Relaxed structures: amorphous Si80Sc20 oxynitride with 11% N

A learned potential made each cell by melting and quenching, and set its density. DFT then relaxed only the atoms.

A cell of the glass (N6O46Sc6Si23), relaxed in r2SCAN:
81
Lattice="10.4056 0 0 0 10.4056 0 0 0 10.4056" pbc="T T T"
N 4.388 7.92 0.339
O 10.302 8.083 0.339
N 1.849 2.297 0.389
O 4.636 2.912 0.517
O 0.89 5.643 0.676
O 7.667 9.344 0.675
O 5.511 5.448 0.758
Si 7.122 0.434 1.041
O 7.223 3.501 1.202
Sc 0.651 3.796 1.238
Si 5.671 3.934 1.298
O 5.542 0.252 1.44
Si 0.636 7.054 1.357
Si 3.657 7.694 1.885
O 2.017 7.762 1.881
O 7.927 1.005 2.313
O 3.898 6.327 2.721
O 10.249 6.83 2.812
O 5.307 4.054 2.852
O 4.009 8.936 2.874
Si 4.959 10.266 2.931
O 0.599 4.271 3.285
O 0.844 9.739 3.295
O 4.162 1.052 3.627
Si 4.614 5.233 3.715
O 6.351 9.849 3.696
Si 7.475 0.643 3.833
Si 10.352 5.625 3.952
Si 0.115 0.192 4.438
Sc 1.457 8.232 4.371
O 8.855 0.013 4.468
O 5.774 6.104 4.482
O 0.616 1.698 4.576
O 3.54 4.41 4.594
O 8.91 5.25 4.645
Sc 1.88 3.26 4.745
N 6.834 1.82 4.787
N 0.989 6.24 5.135
Sc 4.784 1.584 5.443
Si 6.454 6.878 5.74
O 7.675 7.909 5.707
O 0.276 9.479 5.687
O 2.675 8.408 6.119
O 2.853 2.113 6.202
Si 8.567 4.892 6.206
O 4.795 10.187 6.203
Si 7.394 2.072 6.343
Sc 8.736 9.437 6.431
O 8.459 3.321 6.458
O 5.209 7.559 6.508
O 7.078 5.546 6.611
Si 0.921 5.64 6.718
Si 4.238 8.825 6.723
O 1.569 4.097 6.819
O 8.059 0.754 7.012
O 5.938 2.581 6.992
O 9.751 5.501 7.143
Si 2.209 2.706 7.558
Si 2.086 8.142 7.714
O 1.743 6.56 7.763
Sc 5.902 4.296 8.025
O 0.968 1.936 8.253
N 3.537 8.772 8.301
O 0.764 8.853 8.304
O 3.413 2.829 8.659
O 4.81 5.796 8.729
O 8.658 8.901 8.763
O 7.384 3.831 9.092
O 5.926 9.517 9.133
Si 10.147 9.137 9.534
O 6.834 7.172 9.711
Si 7.252 8.717 9.653
Si 4.363 9.375 9.667
Si 0.484 1.792 9.844
O 10.377 0.238 10.004
O 3.74 0.456 9.994
Si 5.324 6.568 10.03
O 7.376 1.387 10.176
Si 3.422 2.087 10.183
Si 7.999 2.915 10.272
N 9.687 2.864 10.403

A cell of the glass (N6O46Sc6Si23), relaxed in r2SCAN:
81
Lattice="10.4056 0 0 0 10.4056 0 0 0 10.4056" pbc="T T T"
Sc 6.511 0.595 0.083
O 0.914 4.048 0.131
O 0.818 1.443 0.236
N 5.789 2.947 0.218
O 10.167 9.376 0.247
Sc 2.191 7.832 0.293
N 8.646 4.939 0.353
Si 1.729 2.727 0.602
O 5.328 9.394 0.713
Si 0.76 0.022 1.009
O 2.238 9.743 0.99
O 0.956 6.716 1.361
Si 6.137 2.928 1.891
O 6.852 1.402 2.029
Si 8.355 5.246 1.997
O 3.39 7.619 2.113
N 2.099 2.546 2.281
O 7.147 4.127 2.336
O 7.681 6.704 2.401
Sc 3.851 9.601 2.448
O 0.278 0.395 2.492
O 3.373 4.936 2.497
O 7.835 9.467 2.503
Si 0.328 6.546 2.821
O 4.848 2.853 2.865
O 9.736 5.221 2.882
Si 3.334 3.416 3.089
Si 6.902 0.19 3.236
Si 3.201 6.411 3.165
Si 8.221 8.024 3.229
Si 1.42 1.246 3.311
O 9.838 7.837 3.252
O 5.426 10.099 3.488
O 2.643 0.239 3.612
N 1.648 6.448 3.971
O 4.401 6.601 4.239
O 7.568 0.954 4.498
N 0.626 1.969 4.629
O 2.983 3.329 4.693
O 7.639 8.224 4.71
Si 1.588 3.087 5.535
Si 1.536 6.123 5.643
Si 4.558 6.383 5.831
O 1.13 4.599 5.937
Si 0.272 1.131 6.132
Si 7.421 1.343 6.056
O 5.069 4.876 6.083
O 0.832 10.018 6.185
O 6.497 2.653 6.31
O 2.965 6.65 6.334
O 0.552 7.074 6.55
O 5.457 7.453 6.553
Sc 7.277 8.085 6.587
N 9.006 1.451 6.705
O 6.512 0.111 6.769
O 8.37 6.478 6.828
O 1.349 2.199 6.904
Sc 2.202 8.862 6.953
Si 5.815 3.889 7.123
O 3.854 9.892 7.156
Si 9.706 6.752 7.617
Si 5.249 10.237 7.808
O 4.592 3.381 8.107
O 6.869 4.576 8.097
O 9.317 8.256 8.293
Si 9.159 1.595 8.44
O 10.3 0.416 8.547
O 10.239 5.665 8.689
O 5.993 9.077 8.719
O 1.406 8.651 8.792
O 9.539 3.09 8.905
O 5.035 1.013 8.992
Si 10.339 9.295 9.027
O 7.912 1.028 9.282
Si 4.568 2.563 9.491
O 3.816 7.719 9.625
Si 9.922 4.439 9.766
Sc 6.743 5.006 9.946
Si 5.308 8.164 9.988
O 3.108 2.621 10.139
O 6.224 6.877 10.208

A cell of the glass (N5O46Sc5Si23), relaxed in r2SCAN:
79
Lattice="10.3304 0 0 0 10.3304 0 0 0 10.3304" pbc="T T T"
Si 0.084 5.466 0.131
O 1.429 4.549 0.223
Sc 6.989 8.392 0.322
Si 4.389 0.175 0.406
O 0.039 0.427 0.454
Si 2.55 8.117 0.78
N 2.844 9.836 0.857
O 7.691 0.534 0.992
O 1.932 2.022 1.122
Si 1.441 0.474 1.314
O 8.71 8.256 1.302
O 1.02 8.36 1.348
Si 2.057 3.595 1.4
Sc 4.834 5.489 1.597
O 5.194 0.882 1.668
O 3.526 4.069 1.715
N 10.266 6.08 1.756
O 6.185 7.292 1.779
O 3.335 7.201 2.022
Si 6.714 1.196 2.139
Si 10.001 7.782 2.067
O 6.896 2.773 2.407
O 1.117 3.811 2.791
O 1.064 0.39 2.951
O 8.84 4.33 2.987
Si 10.283 4.98 3.098
N 6.141 5.18 3.196
Si 6.367 6.843 3.344
Si 7.302 3.997 3.431
O 7.177 0.481 3.512
Si 3.459 7.537 3.689
N 10.115 8.374 3.742
O 2.566 8.847 3.913
O 5.039 7.594 4.02
O 7.774 7.162 4.06
Si 1.077 9.49 4.056
Sc 1.575 2.488 4.604
O 0.364 5.603 4.567
O 2.825 6.379 4.616
O 3.153 1.304 4.822
Si 8.842 8.042 4.909
O 7.54 3.637 5
Si 7.103 0.269 5.114
O 10.007 2.476 5.054
O 5.546 0.032 5.431
Si 1.748 5.565 5.514
O 8 9.31 5.459
O 0.901 10.069 5.598
O 2.139 4.04 5.667
Si 8.632 2.749 5.833
Si 4.12 0.602 5.894
O 7.765 1.389 6.066
O 9.283 7.389 6.332
O 3.309 9.621 6.551
Si 1.795 9.975 6.992
O 4.376 1.649 7.103
O 1.849 6.253 7.136
O 9.017 3.43 7.276
O 5.255 5.718 7.567
O 1.933 1.016 7.878
O 1.063 8.746 7.865
Sc 8.906 7.901 8.16
Si 3.332 1.901 8.315
Si 1.528 7.277 8.447
O 3.066 3.459 8.546
Sc 3.624 5.316 8.572
Si 8.53 3.467 8.818
O 7.069 4.16 8.789
Si 6.31 5.594 8.773
O 7.32 6.903 9.008
O 0.119 6.681 9.217
O 8.515 9.571 9.229
O 8.656 1.964 9.403
O 4.048 1.301 9.633
N 2.69 7.215 9.641
O 9.327 4.463 9.84
O 5.213 5.482 10.001
Si 8.865 0.546 10.171
O 5.321 9.313 10.209

A cell of the glass (N6O46Sc6Si23), relaxed in r2SCAN:
81
Lattice="10.4056 0 0 0 10.4056 0 0 0 10.4056" pbc="T T T"
O 1.476 1.432 0.048
Si 5.893 2.061 0.085
Si 2.456 5.556 0.061
O 4.036 9.101 0.078
O 4.541 1.139 0.221
Si 1.182 2.989 0.346
N 3.847 6.484 0.43
O 0.988 6.233 0.52
Si 0.94 0.048 0.732
Si 8.264 0.019 0.652
O 7.307 1.383 0.703
N 2.618 3.921 0.675
O 5.452 3.36 0.99
Si 3.878 10.305 1.1
O 9.776 0.483 1.282
O 0.24 3.094 1.699
O 8.919 6.768 1.69
Si 4.029 3.628 1.765
O 7.714 9.517 1.823
N 2.267 10.096 1.792
Si 0.082 6.624 1.871
Si 4.287 6.585 2.108
O 5.786 7.07 2.241
O 0.663 8.034 2.399
O 4.868 10.24 2.387
O 4.087 5.032 2.599
Sc 7.514 7.765 2.666
O 3.247 7.615 2.832
Si 2.052 8.728 2.889
Sc 8.643 1.508 3.002
N 3.945 2.358 2.986
O 0.371 5.462 2.968
Si 0.302 3.876 3.144
Si 5.105 1.097 3.373
O 6.676 1.45 3.471
O 9.359 3.299 3.868
O 1.655 3.527 3.937
Si 3.054 2.898 4.377
O 1.785 9.182 4.393
O 8.94 0.412 4.459
O 7.297 8.154 4.758
O 4.897 0.401 4.89
O 4.121 3.819 5.154
O 5.631 6.113 5.188
Sc 7.244 0.042 5.293
O 2.687 1.658 5.352
O 8.196 5.679 5.458
Si 7.052 6.804 5.671
Sc 8.546 3.773 5.772
Si 4.775 5.018 6.015
Si 3.773 0.703 6.085
O 7.1 2.156 6.15
Sc 1.33 9.228 6.245
O 3.44 5.788 6.524
O 10.262 3.365 6.699
O 3.034 9.915 6.801
N 5.802 4.207 7.129
O 4.627 1.531 7.174
Si 5.923 2.456 7.239
O 7.622 10.185 7.165
O 6.854 7.142 7.255
O 1.482 7.482 7.333
O 10.131 9.492 7.564
Si 2.792 6.596 7.727
Si 8.883 0.012 8.096
O 8.402 4.024 8.127
Si 9.79 3.09 8.2
O 9.387 1.529 8.389
O 3.925 7.543 8.368
Si 6.814 4.214 8.542
Si 7.185 7.004 8.84
N 6.307 2.617 8.949
O 2.27 5.554 8.855
Sc 0.099 7.912 8.912
O 8.75 7.178 9.056
O 6.713 5.525 9.418
O 0.312 3.529 9.473
O 8.452 9.866 9.584
O 6.148 7.918 9.696
Si 4.538 7.73 9.848
O 0.747 9.24 10.134

A cell of the glass (N6O46Sc6Si23), relaxed in r2SCAN:
81
Lattice="10.4056 0 0 0 10.4056 0 0 0 10.4056" pbc="T T T"
Si 7.901 8.679 0.081
O 7.802 7.252 0.828
Si 3.027 3.579 0.931
Si 1.58 6 0.892
O 7.598 9.979 0.971
O 1.654 7.587 1.16
O 1.544 2.921 1.309
O 0.233 5.218 1.361
O 4.555 8.55 1.414
O 4.266 2.727 1.621
N 2.895 5.185 1.732
Sc 8.36 1.339 1.756
Si 0.395 3.769 2.122
O 5.355 0.386 2.212
O 9.34 3.105 2.326
Si 7.919 7.22 2.437
O 9.784 0.217 2.557
Si 5.227 1.958 2.742
Si 5.252 9.149 2.743
O 6.812 2.399 2.759
O 9.409 7.376 2.892
Sc 0.771 8.065 2.963
O 7.391 5.769 3.185
N 6.646 8.141 3.182
O 1.862 9.879 3.202
Si 3.245 5.766 3.404
O 4.794 6.23 3.386
O 0.959 4.05 3.614
Si 0.447 0.137 3.755
O 2.301 7.033 3.854
Sc 7.968 3.782 3.994
Si 6.189 6.68 3.987
O 4.43 9.159 4.123
O 4.603 2.146 4.224
O 0.662 1.557 4.428
O 3.352 4.771 4.693
N 0.177 9.221 4.814
Si 0.595 3.09 4.894
Sc 2.697 9.025 4.966
O 6.549 3.549 5.251
N 9.522 3.559 5.505
O 6.507 6.432 5.542
Si 5.361 2.545 5.658
O 8.052 10.045 5.847
O 1.776 3.192 5.97
Si 9.389 9.078 5.989
Si 3.039 4.166 6.146
O 5.915 1.13 6.201
O 8.782 7.582 6.184
Si 7.674 6.529 6.7
N 4.286 3.213 6.836
Si 6.806 10.379 6.82
O 2.845 9.518 6.874
Si 9.431 3.953 7.16
O 8.463 5.236 7.168
O 5.843 9.112 7.159
O 2.611 5.24 7.295
O 10.067 9.526 7.392
O 8.627 2.798 7.972
O 6.849 6.881 8.029
O 2.718 1.441 8.143
O 0.366 4.233 8.121
O 7.376 0.493 8.288
Si 2.794 10.252 8.292
Si 3.864 2.585 8.45
Si 5.76 8.004 8.37
Si 1.849 4.72 8.642
O 4.379 7.428 8.896
Si 10.3 9.763 8.944
Si 8.393 1.607 8.981
O 5.124 1.978 9.215
O 1.512 9.61 9.207
O 9.805 0.857 9.347
O 3.98 9.974 9.416
N 2.993 3.687 9.538
O 6.529 8.82 9.586
O 1.685 5.97 9.676
O 9.36 8.72 9.77
Sc 5.832 0.437 10.135
O 7.63 1.93 10.355
Sc 3.339 8.264 10.358

A cell of the glass (N5O46Sc5Si23), relaxed in r2SCAN:
79
Lattice="10.3304 0 0 0 10.3304 0 0 0 10.3304" pbc="T T T"
O 9.434 10.301 0.354
O 2.72 6.054 0.54
O 4.161 1.494 0.626
O 5.195 6.322 0.845
Si 0.293 0.878 0.992
Sc 9.442 3.853 1.051
Sc 0.832 7.183 1.094
Si 8.079 7.478 1.158
O 8.152 5.801 1.349
O 0.808 4.948 1.534
O 1.525 0.009 1.597
O 3.349 3.646 1.693
Si 2.426 4.939 1.782
O 10.164 2.138 1.921
O 9.438 7.841 1.949
Si 4.361 2.378 1.965
O 6.764 7.983 1.955
O 5.942 2.677 2.177
Si 5.581 6.926 2.31
N 8.298 3.695 2.893
N 1.487 7.962 2.939
Si 7.825 5.318 2.98
O 4.335 7.631 3.047
O 6.236 5.696 3.149
Si 1.307 9.672 3.075
O 2.734 5.634 3.212
O 3.994 1.634 3.312
Si 7.063 2.635 3.35
N 10.13 10.2 3.538
O 7.833 1.21 3.634
Si 2.859 7.225 3.627
Sc 10.055 2.367 4.005
O 8.73 6.113 4
Sc 9.645 7.789 4.082
O 2.549 10.022 4.062
Si 8.677 10.317 4.356
Si 3.02 1.166 4.504
O 1.699 2.154 4.461
O 8.076 8.876 4.603
O 6.467 3.145 4.769
O 2.797 7.47 5.222
O 10.315 3.866 5.314
O 9.169 0.737 5.765
O 0.436 6.628 5.83
N 3.569 1.378 6.06
O 0.644 9.109 6.077
Si 1.572 7.76 6.245
O 6.186 1.1 6.331
Si 6.45 2.717 6.326
Sc 1.97 2.803 6.445
Si 0.252 5.051 6.394
Si 10.184 0.049 6.872
Si 4.754 0.602 6.965
O 5.3 3.683 7.036
O 7.813 3.041 7.144
O 1.646 4.647 7.078
O 4.366 9.349 7.237
N 0.836 1.304 7.378
O 9.343 5.184 7.426
O 2.249 7.802 7.694
O 9.367 9.645 8.089
Si 8.304 4.211 8.183
Si 5.468 4.515 8.434
Si 3.281 8.868 8.358
O 5.042 1.048 8.52
O 6.964 5.094 8.524
O 2.888 2.409 8.704
O 4.399 5.704 8.703
Si 1.726 1.226 8.778
O 2.476 10.13 8.972
Si 4.32 2.095 9.467
O 5.178 3.451 9.628
O 8.915 3.65 9.553
O 3.907 8.087 9.638
Si 9.439 9.065 9.602
O 0.411 8.142 9.831
Si 4.081 6.544 10.042
O 8.153 8.101 9.997
O 0.929 1.686 10.083
